Relaxed structures: amorphous As41Sb11Ge9Te39

A learned potential made each cell by melting and quenching, and DFT then relaxed it at 0 K.

A cell of the glass, with its volume free (41 As, 9 Ge, 11 Sb and 39 Te atoms), relaxed in r2SCAN+rVV10:
100
Lattice="14.617 0 0 0 14.617 0 0 0 14.617" pbc="T T T"
Sb 7.684 5.965 0.12
As 1.103 1.664 0.168
Te 8.836 2.734 0.198
Te 0.262 8.269 0.155
Te 10.935 8.29 0.494
Te 6.165 8.409 0.563
Te 13.167 12.112 0.613
Te 5.276 4.555 0.722
Ge 12.468 14.594 1.039
As 9.835 10.582 1.16
As 3.663 10.781 1.384
Te 6.57 12.87 1.375
As 2.453 8.603 1.628
As 13.088 8.671 2.069
As 14.284 1.175 2.183
Ge 7.87 9.509 2.201
Te 12.615 3.145 2.448
Te 2.119 4.769 2.391
Te 10.24 14.279 2.398
Te 9.065 3.95 2.638
As 2.397 12.455 2.786
Sb 4.524 6.109 3.052
As 5.969 2.545 3.357
As 12.91 6.535 3.411
Te 3.536 1.394 3.457
As 4.632 9.744 3.531
As 6.639 11.203 3.51
Te 8.866 7.596 3.695
As 1.196 9.172 3.719
As 4.437 13.589 3.748
Ge 9.599 1.715 3.93
Ge 0.554 5.712 4.246
As 11.373 9.978 4.477
As 2.704 10.879 4.648
As 13.409 11.324 4.935
As 12.774 13.68 4.851
Te 7.328 0.869 4.981
Te 5.604 4.451 5.108
As 11.412 2.249 5.522
Te 2.089 7.436 5.463
Te 12.662 7.966 5.594
Te 0.536 14.431 5.627
Te 0.1 3.749 5.894
Te 9.085 12.526 5.862
Te 8.063 8.687 6.081
Te 10.501 4.59 6.177
As 3.782 13.338 6.182
As 10.125 10.244 6.617
Ge 11.254 13.624 6.801
As 4.586 0.961 6.878
Te 5.438 11.55 7.187
Te 13.806 10.791 7.515
Sb 12.919 5.267 7.554
As 10.73 1.209 7.677
As 13.17 1.461 8.13
As 3.386 10.128 8.081
Sb 1.138 13.192 8.125
As 7.338 2.367 8.607
Te 7.555 5.805 8.57
Te 5.008 8.109 8.563
As 6.152 0.202 8.662
Te 2.595 1.203 8.679
As 12.096 12.402 8.746
As 5.628 4.142 9.163
Sb 3.003 6.129 9.186
Te 10.869 7.647 9.179
As 13.638 14.166 9.628
Sb 8.743 10.014 9.667
Sb 12.637 3.451 9.831
Te 0.64 8.025 9.833
As 8.022 12.63 9.934
Te 0.766 3.753 10.24
Te 3.53 11.358 10.391
As 4.375 0.173 10.464
Sb 9.48 5.392 10.665
Ge 12.757 8.108 10.932
As 10.071 13.442 10.96
Te 8.111 2.376 11.114
As 14.32 11.407 11.327
As 10.399 11.062 11.577
As 5.773 3.854 11.654
Te 3.566 5.929 11.905
As 4.027 2.063 12.01
Ge 0.692 5.729 12.018
Te 7.469 8.941 11.976
As 7.294 6.288 12.059
Sb 1.821 9.935 12.127
Sb 6.534 13.712 12.285
Te 12.431 6.117 12.517
As 12.569 10.087 12.453
As 14.506 0.753 12.816
Ge 0.075 12.938 13.257
As 12.137 0.88 13.384
Te 9.113 13.965 13.511
Ge 8.797 11.156 13.582
Te 2.584 12.45 13.654
As 6.289 11.447 13.782
Te 5.193 0.99 14.076
Sb 11.814 3.372 14.303
Te 0.149 4.052 14.265

A cell of the glass, with its volume free (41 As, 9 Ge, 11 Sb and 39 Te atoms), relaxed in r2SCAN+rVV10:
100
Lattice="14.5687 0 0 0 14.5687 0 0 0 14.5687" pbc="T T T"
Te 5.318 8.254 0.054
As 12.858 6.133 0.205
As 9.397 3.781 0.26
As 0.034 4.393 0.263
As 3.116 14.274 0.391
As 7.588 5.54 0.507
As 2.19 11.967 0.493
Te 3.868 4.28 0.591
As 1.293 8.592 0.622
As 9.873 13.478 0.685
As 13.391 2.334 0.973
As 9.897 8.551 0.986
Ge 5.907 11.218 1.077
Ge 7.786 0.137 1.166
Ge 11.182 4.913 1.631
As 14.201 7.317 1.997
Sb 3.406 7.675 2.082
As 5.75 3.878 2.324
Te 12.354 10.811 2.334
Te 0.868 1.416 2.367
Te 8.679 2.352 2.382
As 0.965 5.29 2.427
Te 13.846 13.576 2.444
Te 8.206 9.958 2.501
Ge 10.018 11.963 2.609
Te 6.298 13.341 2.799
As 12.131 3.055 2.962
Te 9.974 6.781 3.025
Sb 1.614 11.457 3.073
Te 4.238 10.164 3.292
Te 4.425 2.081 3.663
Ge 13.899 4.379 4.02
Te 6.001 6.196 3.996
Sb 12.683 8.642 4.501
Te 9.84 13.511 4.689
Te 2.807 13.418 4.819
As 6.581 1.284 4.978
Ge 8.477 5.142 5.101
Te 1.842 7.277 5.252
As 13.753 12.832 5.499
Te 1.028 3.095 5.555
As 0.451 9.448 5.699
Te 12.599 5.8 5.815
As 4.694 4.835 5.891
As 6.678 8.607 5.981
As 6.822 3.497 6.1
Ge 11.507 12.384 6.314
As 5.258 0.149 6.736
Sb 13.118 0.802 6.664
Te 9.939 2.822 6.723
Te 11.082 9.821 6.687
As 2.548 11.605 6.771
Te 7.432 11.133 6.94
Te 8.101 6.748 7.28
Sb 0.65 5.317 7.36
Te 4.454 8.633 7.365
As 0.426 12.596 7.604
As 4.312 2.27 7.713
As 5.484 5.602 8.216
Sb 13.861 9.003 8.194
As 0.662 0.408 8.273
Ge 9.497 0.752 8.276
As 11.445 13.819 8.316
Te 7.188 13.976 8.366
As 6.417 3.265 8.489
Te 13.378 3.205 8.684
Ge 5.644 10.511 8.756
Te 3.835 12.49 8.932
Te 11.854 6.607 9.201
As 14.054 11.409 9.535
Te 2.915 4.856 9.61
Te 1.688 8.014 9.568
Sb 9.113 9.289 9.617
Sb 10.601 3.851 9.85
Te 3.546 2.205 10.225
As 14.028 0.148 10.466
As 8.924 1.705 10.467
Te 10.55 11.613 10.472
As 14.422 2.591 11.025
Te 8.259 5.345 11.052
Te 6.718 9.907 11.088
Sb 1.65 11.228 11.129
As 10.996 8.126 11.194
As 1.607 13.973 11.449
Sb 14.454 7.429 11.72
As 8.236 13.477 11.986
Te 10.344 0.514 12.27
Te 12.241 3.372 12.296
Te 3.762 8.195 12.307
As 10.117 6.313 12.605
Te 14.029 10.095 12.608
Te 10.568 10.651 13.115
Te 6.075 4.58 13.168
Te 4.745 13.195 13.207
Sb 6.693 0.662 13.292
As 1.872 6.835 13.511
As 1.036 0.288 13.658
As 8.383 7.564 13.836
As 8.447 11.978 13.951
As 14.482 12.816 14.486

A cell of the glass, with its volume free (41 As, 9 Ge, 11 Sb and 39 Te atoms), relaxed in r2SCAN+rVV10:
100
Lattice="14.5033 0 0 0 14.5033 0 0 0 14.5033" pbc="T T T"
Te 8.542 13.359 0.249
As 11.972 8.966 0.372
Te 6.137 0.483 0.614
Te 13.972 1.492 0.643
As 2.743 5.103 0.633
As 14.121 7.752 0.713
Te 4.244 10.684 0.823
Te 8.567 3.752 0.909
Sb 9.93 6.299 0.905
As 1.661 10.647 1.214
Te 3.44 1.923 1.447
As 11.454 1.906 1.361
Te 6.275 7.025 1.435
As 5.016 4.629 1.566
Sb 2.547 13.712 2.125
Ge 8.923 9.481 2.459
Te 11.985 5.491 2.695
As 1.605 8.896 2.972
As 13.732 9.564 3.25
Te 0.268 0.215 3.323
As 5.147 8.493 3.326
Te 11.271 0.22 3.368
Te 6.763 10.621 3.495
Sb 8.401 0.685 3.625
Te 0.888 5.031 3.936
As 4.795 4.459 4.017
Te 8.73 7.126 4.088
Ge 12.614 7.58 4.288
Te 10.509 10.731 4.334
Sb 3.018 2.446 4.426
Te 2.648 10.878 4.437
Sb 8.327 3.479 4.511
As 3.186 6.264 4.48
Te 5.153 0.397 4.616
Sb 14.468 11.546 5.116
As 6.55 8.058 5.346
As 10.905 3.123 5.493
As 10.617 8.434 5.562
As 13.928 6.166 5.907
As 1.079 7.996 6.21
Te 8.665 14.171 6.311
Te 13.815 2.34 6.501
As 6.023 5.916 6.658
Te 12.029 13.092 6.715
Te 1.724 13.734 6.685
Ge 3.55 5.633 6.834
As 7.694 2.985 7.049
As 6.089 0.327 7.079
As 10.939 4.976 7.207
As 0.219 10.024 7.341
As 9.894 1.842 7.381
Te 3.136 3.171 7.438
Te 4.122 9.018 7.521
Te 5.488 12.193 7.496
As 8.52 5.174 7.857
As 12.327 9.736 7.865
Te 8.273 9.22 8.114
As 2.294 7.235 8.244
Sb 13.932 0.081 8.275
Ge 6.175 7.622 8.435
Sb 14.408 4.003 8.71
Sb 2.53 11.862 8.754
As 10.451 12.543 8.853
Te 12.527 7.424 9.052
Te 11.657 3.852 9.517
Ge 6.884 10.97 9.463
As 12.082 11.047 10.01
Te 10.973 0.365 10.053
As 8.295 4.318 10.207
As 5.78 3.888 10.318
Te 2.885 14.047 10.525
Te 6.053 1.244 10.582
Te 0.409 12.512 10.641
Te 0.612 2.16 10.809
As 5.826 7.162 10.82
As 10.337 9.419 10.879
Te 8.133 12.68 10.983
As 14.039 8.241 11.13
Ge 5.855 9.575 11.289
Te 8.322 6.66 11.411
Te 3.327 10.137 11.499
As 0.108 5.855 11.606
As 2.587 6.006 11.703
As 11.966 14.273 12.412
Sb 12.853 2.306 12.458
Ge 11.942 8.399 12.492
As 9.443 11.04 12.571
As 5.628 4.325 12.826
Te 11.408 5.699 12.94
Ge 6.636 2.056 13.044
As 3.142 3.873 12.985
As 9.046 2.669 13.062
Sb 4.157 12.494 13.06
Te 7.354 9.678 13.474
As 0.751 9.408 13.741
Te 3.14 7.447 13.843
As 13.863 5.573 13.946
Te 1.712 13.644 13.884
Ge 10.237 0.683 14.008
Te 13.099 11.161 14.015

A cell of the glass, with its volume free (41 As, 9 Ge, 11 Sb and 39 Te atoms), relaxed in r2SCAN+rVV10:
100
Lattice="14.5687 0 0 0 14.5687 0 0 0 14.5687" pbc="T T T"
Te 12.006 5.063 0.128
As 4.257 0.446 0.731
Te 11.008 9.919 0.945
As 4.381 10.626 1.016
As 0.692 1.726 1.234
As 8.531 4.489 1.172
Sb 12.041 2.488 1.266
Sb 5.773 4.35 1.289
Sb 2.439 7.323 1.293
As 1.442 12.793 1.441
As 2.106 3.73 1.461
As 0.48 5.553 1.513
As 7.718 8.08 1.506
Ge 5.23 12.912 1.729
Te 7.836 13.108 1.731
Te 0.331 9.241 1.785
As 5.866 1.793 2.118
Te 9.36 2.192 2.231
As 2.421 0.292 2.365
As 12.257 14.037 2.366
As 13.286 11.746 2.73
Te 5.697 9.208 2.795
As 2.712 11.141 2.84
As 8.127 6.109 3.047
As 9.47 9.146 2.957
As 10.457 6.884 3.358
Te 3.176 6.853 3.925
As 10.528 13.286 4.048
Te 4.392 2.647 4.146
As 13.739 0.408 4.164
Sb 0.561 5.644 4.2
Te 4.482 12.834 4.215
Te 13.894 8.245 4.254
Te 12.51 3.99 4.394
As 11.647 11.081 4.532
As 0.202 12.736 4.525
Te 7.406 11.144 5.117
Te 7.974 0.693 5.544
Te 5.864 6.391 5.753
As 9.908 6.794 5.824
As 11.913 14.413 5.827
Te 9.638 4.173 5.88
Ge 6.037 2.307 6.169
As 13.069 12.208 6.282
As 12.299 6.849 6.518
As 9.174 9.961 6.749
Te 13.463 2.947 6.78
Ge 7.206 4.42 6.787
Sb 1.42 10.777 6.859
Ge 7.58 13.071 6.876
Te 4.152 10.014 7.048
Te 1.711 7.073 7.149
Te 2.745 3.425 7.163
Te 1.855 13.554 7.342
Ge 3.975 5.728 7.479
As 4.361 1.401 7.698
Te 9.943 12.292 7.831
As 7.26 9.136 8.144
Ge 12.912 5.091 8.177
Te 12.096 8.873 8.186
As 5.853 12.798 8.598
As 0.456 5.951 9.176
Te 8.904 7.29 9.214
Ge 3.449 8.858 9.398
Sb 7.28 4.965 9.528
Te 11.277 0.817 9.611
Te 0.988 10.287 9.702
Ge 13.983 8.105 9.844
As 7.15 11.027 9.846
Te 4.786 6.225 9.921
As 2.494 13.276 9.917
As 5.014 2.063 9.954
Sb 6.979 0.201 10.142
Te 0.809 1.942 10.145
Te 11.401 4.959 10.326
As 0.16 13.961 10.509
As 12.198 11.697 10.842
As 10.262 13.27 10.861
As 3.1 0.864 11.018
Te 4.912 10.415 11.125
Ge 10.336 2.64 11.341
Te 10.486 9.819 11.506
Te 7.145 8.187 12.122
As 13.418 7.887 12.292
Sb 7.438 4.086 12.44
Te 6.275 13.443 12.524
Sb 14.03 4.058 12.745
Te 1.104 6.58 12.708
Te 0.385 9.921 12.997
As 0.151 13.854 13.013
Te 12.233 1.575 13.073
Te 8.988 6.332 13.119
As 13.138 11.892 13.161
As 5.007 4.781 13.274
Te 2.444 12.601 13.552
Te 10.431 13.502 13.639
As 1.66 2.753 13.794
Te 5.029 7.367 13.761
Sb 8.999 10.908 13.759
Sb 8.009 0.432 14.193

A cell of the glass, with its volume free (41 As, 9 Ge, 11 Sb and 39 Te atoms), relaxed in r2SCAN+rVV10:
100
Lattice="14.6443 0 0 0 14.6443 0 0 0 14.6443" pbc="T T T"
As 4.759 13.894 0.134
As 14.623 2.091 0.245
As 12.486 3.341 0.5
As 6.099 2.873 0.853
As 2.266 11.5 0.872
Sb 6.288 10.777 1.189
As 3.743 3.457 1.369
Te 8.292 12.8 1.413
Te 4.052 7.675 1.693
Te 10.917 6.663 1.829
As 5.815 0.64 1.913
As 11.6 1.546 1.914
Te 0.523 6.422 2.219
Ge 12.941 5.023 2.32
As 0.557 10.852 2.515
As 0.59 2.368 2.625
As 2.066 0.363 2.693
Te 9.376 2.553 2.831
As 4.057 5.337 3.015
Te 7.425 8.865 3.017
Te 11.346 10.33 3.144
As 4.026 1.783 3.241
As 14.193 13.007 3.191
Te 6.634 5.039 3.652
Te 4.443 11.823 3.809
As 13.165 1.706 3.868
As 9.846 6.583 4.195
Sb 14.598 8.073 4.483
Sb 8.924 10.856 4.499
As 12.78 4.041 4.599
Ge 10.316 4.222 4.597
Sb 1.936 10.726 4.847
Ge 12.717 11.889 4.796
Te 1.266 13.88 5.021
As 5.671 9.932 5.058
Te 3.676 8.286 5.155
Te 10.971 13.734 5.373
Te 1.607 4.606 5.518
Sb 11.813 8.121 5.481
Ge 6.553 4.586 6.208
As 5.124 2.584 6.565
Te 9.007 3.899 6.895
Te 9.017 9.129 6.883
Te 13.541 10.598 6.855
Te 4.504 13.719 6.86
Sb 0.685 6.805 6.977
As 8.252 12.661 7.378
As 3.105 3.736 7.506
Te 12.537 6.166 7.478
Te 5.511 6.537 7.599
As 1.795 1.638 7.662
Ge 11.715 14.624 7.744
Te 12.549 2.498 7.801
As 3.285 11.783 8.234
As 5.467 10.601 8.32
As 9.968 11.165 8.344
Te 9.209 0.134 8.638
Ge 3.714 0.592 8.846
Te 13.621 13.295 8.943
Te 5.715 2.267 9.126
As 0.099 2.56 9.266
As 6.767 12.406 9.389
As 5.895 5.549 10.04
Sb 11.462 7.604 10.058
Te 2.761 8.304 10.299
Te 13.787 9.412 10.279
Ge 5.15 9.307 10.381
As 8.511 10.929 10.4
Te 9.391 5.21 10.496
Te 3.134 13.333 10.454
As 14.428 0.527 10.609
Sb 3.254 5.551 10.593
Sb 10.174 2.445 10.672
As 6.898 7.653 10.8
Te 13.085 5.558 11.196
Te 9.726 12.908 11.693
As 13.278 11.332 12.022
Te 12.449 1.463 12.054
As 1.141 11.56 12.133
Te 3.141 1.932 12.161
As 0.017 7.341 12.25
Te 5.323 11.087 12.33
Sb 6.036 2.596 12.809
Te 10.671 8.392 12.821
Te 6.42 14.474 12.907
Ge 6.289 7.704 13.188
Te 9.158 2.395 13.333
As 3.529 5.261 13.275
Sb 9.959 5.356 13.327
As 7.366 9.888 13.546
Te 0.926 5.016 13.612
As 3.863 7.66 13.703
As 1.307 9.835 13.931
As 12.956 7.932 14.042
Ge 1.288 13.23 14.009
As 2.715 0.613 14.345
As 13.55 10.293 14.309
Te 10.244 11.929 14.278
Te 7.475 5.907 14.601
Te 13.593 14.193 14.631

A cell of the glass, with its volume free (41 As, 9 Ge, 11 Sb and 39 Te atoms), relaxed in r2SCAN+rVV10:
100
Lattice="14.6891 0 0 0 14.6891 0 0 0 14.6891" pbc="T T T"
Te 1.787 3.45 0.001
As 6.267 7.864 0.213
As 12.458 5.4 0.364
Sb 12.604 13.758 0.403
Te 8.982 1.232 0.466
Ge 14.4 8.966 0.471
Te 1.553 7.174 0.747
As 3.397 1.754 1.337
Te 12.137 7.892 1.253
Te 7.841 6.093 1.417
Ge 2.785 10.544 1.353
As 5.448 3.133 1.538
As 0.339 10.984 1.696
Te 11.061 11.185 1.681
As 11.038 0.464 2.037
As 4.21 5.194 2.133
Te 3.91 12.687 2.356
Sb 7.575 13.417 2.612
Te 0.294 1.218 2.859
Te 7.171 10.662 2.898
Te 3.495 8.796 3.202
As 10.199 13.152 3.195
As 6.061 6.318 3.336
As 2.918 0.878 3.627
Sb 13.756 13.571 3.635
As 5.859 2.248 3.766
As 2.731 4.663 4.046
Sb 0.288 9.579 3.987
Te 10.152 2.482 4.561
As 6.901 4.457 4.729
As 10.85 8.769 4.681
Sb 9.6 5.265 4.831
Sb 4.155 10.978 4.848
Ge 8.827 10.254 4.881
As 3.79 2.695 5.038
Ge 7.512 13.946 5.253
As 12.709 10.242 5.428
Te 1.43 11.79 5.374
Te 13.372 6.282 5.481
Sb 13.182 2.47 5.613
As 3.678 6.433 5.588
As 8.22 1.487 6.096
Te 7.564 8.301 6.061
Te 12.758 14.461 6.117
Te 5.098 14.038 6.307
Te 8.95 12.215 6.628
Te 5.552 5.125 6.959
As 10.021 8.244 7.003
As 13.474 8.478 7.032
Te 0.987 2.974 7.208
As 1.342 8.72 7.257
As 9.765 5.792 7.434
As 1.898 6.297 7.36
Ge 12.187 5.356 7.656
Te 1.658 0.386 7.936
As 5.708 1.413 7.904
As 9.463 0.518 7.971
As 12.437 2.973 8.156
Te 4.577 9.881 8.191
Te 14.013 11.744 8.301
As 2.975 11.975 8.523
Te 9.847 2.993 8.786
As 3.665 6.297 9.116
As 7.321 14.682 9.168
Ge 3.801 0.839 9.43
Sb 8.325 9.971 9.606
As 1.107 8.781 9.718
As 11.815 12.18 9.65
Te 13.294 6.279 9.855
As 1.185 11.209 10.09
As 3.474 8.516 10.253
Te 11.147 9.648 10.326
Te 12.762 0.666 10.408
Te 4.243 13.19 10.49
Te 6.451 3.595 10.591
As 0.144 2.411 10.772
Te 2.53 4.846 10.989
As 7.884 1.463 11.11
Te 7.121 7.92 11.087
As 13.023 4.119 11.344
Te 7.702 12.079 11.345
Sb 4.112 2.392 11.659
As 13.008 13.013 11.655
Te 6.112 0.366 12.809
Te 13.825 9.907 12.785
Sb 10.513 2.315 13.002
Ge 2.777 7.777 12.964
As 11.305 9.159 12.987
As 10.937 13.502 12.954
Ge 0.449 1.793 13.155
Te 14.383 5.529 13.161
Te 4.976 6.24 13.302
As 8.118 8.613 13.393
Te 1.14 13.991 13.379
Te 10.371 5.23 13.489
Te 3.688 10.295 13.621
As 7.773 11.072 13.746
Ge 10.234 11.292 13.839
Sb 3.729 14.238 14.482
Te 12.935 1.973 14.608
